Relaxed surfaces of SnSbLiZnO6 (Pnn2)

Miller indices refer to the conventional cell with roughly a = 5.3 Å, b = 4.9 Å, c = 8.7 Å. A slab's termination, or an adsorbate's site, needn't be the most stable one. Unless it was free, the lattice is the bulk crystal's, which may come from another functional.

A (010) slab (6 Li, 36 O, 6 Sb, 6 Sn and 6 Zn atoms), relaxed in r2SCAN+rVV10 with the first 26 atoms held:
60
Lattice="5.2445 0 0 0 8.61 0 0 0 28.9805" pbc="T T F"
O 0.86 4.35 11.8
O 3.566 2.926 11.86
O 0.89 1.527 12.001
O 3.512 5.832 12.06
O 0.944 7.231 12.201
O 3.482 0.045 12.261
Sn 0 0.166 13.26
Zn 2.622 1.917 13.26
Li 0 5.186 13.26
Sb 2.622 7.129 13.26
O 1.762 0.045 14.26
O 4.301 7.231 14.32
O 4.354 1.527 14.52
O 1.732 5.832 14.461
O 1.678 2.926 14.66
O 4.384 4.35 14.721
Li 2.622 0.881 15.72
Sb 0 2.824 15.72
Sn 2.622 4.471 15.72
Zn 0 6.222 15.72
O 0.86 4.35 16.719
O 3.566 2.926 16.78
O 0.89 1.527 16.921
O 3.512 5.832 16.979
O 0.944 7.231 17.12
O 3.482 0.045 17.181
Li 5.018 5.854 6.785
O 3.262 5.866 7.057
O 0.812 7.356 7.235
O 3.353 0.27 7.472
Sb 2.5 7.063 8.241
Sn 5.081 8.604 8.456
Zn 2.653 1.65 8.802
O 1.619 0.023 9.36
O 4.492 1.626 9.484
O 4.074 7.279 9.53
O 1.681 5.902 9.614
O 1.648 2.996 9.669
O 4.368 4.358 9.799
Zn 5.202 6.112 10.66
Sb 5.24 2.869 10.808
Sn 2.617 4.498 10.775
Li 1.999 0.148 11.111
Li 4.621 4.453 17.869
Sn 5.24 0.193 18.205
Sb 2.618 7.174 18.173
Zn 2.58 1.807 18.32
O 1.746 0.053 19.182
O 4.27 7.301 19.311
O 4.303 1.597 19.366
O 1.452 2.974 19.451
O 1.869 5.931 19.497
O 4.241 4.328 19.62
Zn 0.031 5.955 20.178
Sn 2.459 4.299 20.525
Sb 5.122 2.758 20.74
O 0.731 4.575 21.509
O 3.434 3.051 21.746
O 0.639 1.561 21.923
Li 2.395 1.549 22.196

A (001) slab (8 Li, 48 O, 8 Sb, 8 Sn and 8 Zn atoms), relaxed in r2SCAN+rVV10 with the first 44 atoms held:
80
Lattice="5.2445 0 0 0 9.8394 0 0 0 31.5" pbc="T T F"
O 0.89 1.259 11.445
O 4.354 3.66 11.445
O 0.89 6.179 11.445
O 4.354 8.58 11.445
Zn 2.622 0 11.835
Zn 2.622 4.92 11.835
Sb 0 2.46 12.742
Sb 0 7.38 12.742
O 3.566 1.4 12.845
O 1.678 3.52 12.845
O 3.566 6.32 12.845
O 1.678 8.439 12.845
O 0.86 1.461 14.268
O 4.384 3.459 14.268
O 0.86 6.38 14.268
O 4.384 8.379 14.268
Sn 2.622 2.46 14.39
Sn 2.622 7.38 14.39
Li 0 0 15.105
Li 0 4.92 15.105
O 3.512 1.201 15.75
O 1.732 3.719 15.75
O 3.512 6.12 15.75
O 1.732 8.639 15.75
Zn 0 2.46 16.14
Zn 0 7.38 16.14
Sb 2.622 0 17.047
Sb 2.622 4.92 17.047
O 0.944 1.06 17.15
O 4.301 3.86 17.15
O 0.944 5.979 17.15
O 4.301 8.78 17.15
O 3.482 0.999 18.573
O 1.762 3.92 18.573
O 3.482 5.919 18.573
O 1.762 8.84 18.573
Sn 0 0 18.695
Sn 0 4.92 18.695
Li 2.622 2.46 19.41
Li 2.622 7.38 19.41
O 0.89 1.259 20.055
O 4.354 3.66 20.055
O 0.89 6.179 20.055
O 4.354 8.58 20.055
O 1.808 3.718 7.02
O 3.437 6.122 7.02
Zn 0.475 2.792 7.904
Zn 4.769 7.048 7.904
Sb 2.622 4.92 8.238
Sb 2.622 0 8.349
O 0.865 1.096 8.558
O 4.379 8.744 8.558
O 4.237 3.726 8.672
O 1.008 6.113 8.672
O 3.478 0.983 9.862
O 1.739 3.92 9.866
O 3.505 5.919 9.866
O 1.766 8.856 9.862
Sn 0 0 10.083
Sn 0 4.92 10.08
Li 3.1 2.709 10.239
Li 2.145 7.13 10.239
Zn 2.622 0 20.252
Zn 2.622 4.92 20.537
O 3.516 1.354 21.34
O 1.729 8.485 21.34
Sb 5.196 2.422 21.358
Sb 0.048 7.417 21.358
O 1.554 3.591 21.705
O 3.69 6.248 21.705
O 0.757 1.357 22.821
O 4.487 8.483 22.821
O 4.192 3.347 22.896
Li 0 4.92 22.877
O 1.053 6.492 22.896
Sn 2.592 2.116 22.963
Sn 2.652 7.723 22.963
Li 0 0 23.837
O 3.109 0.551 24.276
O 2.136 9.288 24.276

A (102) slab (8 Li, 48 O, 8 Sb, 8 Sn and 8 Zn atoms), relaxed in r2SCAN+rVV10 with the first 34 atoms held:
80
Lattice="4.9197 0 0 0 13.5702 0 0 0 28.056" pbc="T T F"
Sb 0 2.967 11.453
O 3.459 7.421 11.515
O 1.259 11.914 11.55
Li 0 6.226 11.616
O 0.999 1.334 12.087
O 3.52 10.416 12.131
Zn 2.46 5.569 12.416
O 1.06 4.199 12.597
Sn 2.46 8.707 12.727
O 3.66 13.29 12.679
Sb 2.46 11.778 13.117
O 3.92 2.663 13.178
O 1.201 7.155 13.213
Li 2.46 1.468 13.279
O 3.86 5.658 13.795
O 1.461 10.146 13.751
Zn 0 0.811 14.08
O 3.719 8.531 14.343
O 1.4 13.011 14.261
Sn 0 3.948 14.39
Sb 0 7.02 14.781
O 3.459 11.475 14.842
O 1.259 2.397 14.877
Li 0 10.28 14.943
O 0.999 5.387 15.415
O 3.52 0.9 15.459
Zn 2.46 9.623 15.744
O 1.06 8.253 15.925
O 3.66 3.773 16.007
Sn 2.46 12.76 16.054
Sb 2.46 2.262 16.445
O 3.92 6.717 16.506
O 1.201 11.209 16.541
Li 2.46 5.521 16.607
O 4.272 11.028 6.989
O 3.865 0.413 7.576
O 1.479 8.081 8.05
Sn 0.218 9.533 7.995
O 3.13 3.157 8.178
Sb 4.869 12.519 8.195
Li 4.842 2.394 8.319
O 3.456 6.292 8.716
O 1.262 11.082 8.713
Zn 2.609 1.418 8.913
O 1.123 0.196 9.228
Sn 2.542 4.581 9.385
O 3.764 9.22 9.395
Sb 2.507 7.642 9.728
O 1.016 3.232 9.801
O 3.976 12.122 9.889
Li 2.522 10.925 10.104
O 1.427 6.079 10.343
O 3.848 1.565 10.488
O 1.477 8.99 10.848
Zn 0.078 10.31 10.961
O 3.668 4.462 11.063
Sn 0.017 13.489 11.081
O 1.449 0.664 17.016
O 3.827 9.693 17.227
Zn 4.891 4.771 17.447
O 1.425 3.484 17.64
Sn 0.016 7.983 17.685
O 3.629 12.543 17.747
Li 4.853 0.545 18.089
O 3.591 2.026 18.066
O 1.277 6.395 18.115
Sb 0.056 11.107 18.263
O 1.155 9.383 18.581
O 3.6 4.916 18.901
Zn 2.4 0.116 19.105
Li 2.839 9.395 19.193
O 0.957 12.494 19.162
Sn 2.508 3.215 19.42
O 3.754 7.653 19.354
Sb 2.341 6.318 19.743
O 4.14 10.443 19.935
O 2.044 1.558 20.272
Zn 0.276 8.945 20.461
O 1.677 4.704 20.554
O 1.506 7.595 20.893

A (100) slab (4 Li, 24 O, 4 Sb, 4 Sn and 4 Zn atoms), relaxed in r2SCAN+rVV10 with the first 14 atoms held:
40
Lattice="4.9197 0 0 0 8.61 0 0 0 24.0346" pbc="T T F"
Sb 0 1.481 10.706
Sn 2.46 4.139 10.706
Zn 0 6.693 10.706
Li 2.46 7.729 10.706
O 3.719 2.778 11.596
O 3.92 8.565 11.566
O 3.52 5.684 11.65
O 1.06 1.379 12.384
O 1.259 7.083 12.438
O 1.461 4.26 12.468
Zn 2.46 2.388 13.328
Li 0 3.424 13.328
Sb 2.46 5.786 13.328
Sn 0 8.444 13.328
O 1.004 1.391 7.119
O 1.324 6.995 7.173
O 1.737 4.124 7.272
Sn 0.22 8.473 8.005
Zn 2.359 2.334 8.077
Sb 2.394 5.714 8.106
Li 0.112 3.376 8.153
O 3.736 7.105 8.655
O 3.874 1.404 8.978
O 3.62 4.404 9.047
O 1.209 2.784 9.842
O 1.441 5.725 9.818
O 0.989 8.54 9.88
O 3.901 1.42 14.217
O 3.449 4.235 14.154
O 3.669 7.089 14.193
O 1.16 0.099 14.988
O 1.414 5.709 15.057
O 1.276 2.8 15.379
Sb 4.854 1.409 15.929
Li 2.571 7.681 15.882
Sn 2.68 4.168 16.03
Zn 4.819 6.639 15.957
O 4.197 8.429 16.763
O 3.784 2.69 16.862
O 3.464 5.696 16.916

A (100) slab (6 Li, 36 O, 6 Sb, 6 Sn and 6 Zn atoms), relaxed in r2SCAN+rVV10 with the first 26 atoms held:
60
Lattice="4.9197 0 0 0 8.61 0 0 0 29.2791" pbc="T T F"
O 3.719 2.778 11.596
O 3.92 8.565 11.566
O 3.52 5.684 11.65
O 1.06 1.379 12.384
O 1.259 7.083 12.438
O 1.461 4.26 12.468
Zn 2.46 2.388 13.328
Li 0 3.424 13.328
Sb 2.46 5.786 13.328
Sn 0 8.444 13.328
O 3.459 4.26 14.188
O 3.66 7.083 14.219
O 3.86 1.379 14.272
O 1.4 5.684 15.007
O 1.201 2.778 15.061
O 0.999 8.565 15.091
Sb 0 1.481 15.951
Sn 2.46 4.139 15.951
Zn 0 6.693 15.951
Li 2.46 7.729 15.951
O 3.719 2.778 16.841
O 3.92 8.565 16.811
O 3.52 5.684 16.895
O 1.06 1.379 17.629
O 1.461 4.26 17.713
O 1.259 7.083 17.683
O 1.005 1.435 7.108
O 1.415 7.056 7.166
O 1.749 4.157 7.271
Sn 0.255 8.496 7.982
Zn 2.365 2.366 8.076
Li 0.128 3.408 8.144
Sb 2.411 5.735 8.123
O 3.826 7.072 8.629
O 3.867 1.405 8.959
O 3.63 4.406 9.054
O 1.211 2.79 9.846
O 1.445 5.732 9.821
O 0.986 8.554 9.874
Zn 4.83 6.702 10.586
Sb 4.896 1.484 10.682
Sn 2.482 4.143 10.717
Li 2.319 7.836 10.974
Li 4.779 3.531 18.305
Sb 2.436 5.789 18.597
Sn 0.023 8.448 18.562
Zn 2.371 2.397 18.693
O 3.446 4.249 19.405
O 3.671 7.095 19.433
O 3.905 1.427 19.458
O 1.17 0.101 20.225
O 1.407 5.71 20.32
O 1.366 2.767 20.65
Li 2.587 7.713 21.135
Sb 4.871 1.43 21.156
Zn 4.825 6.671 21.203
Sn 2.715 4.191 21.298
O 4.208 8.462 22.008
O 3.874 2.751 22.113
O 3.465 5.74 22.171
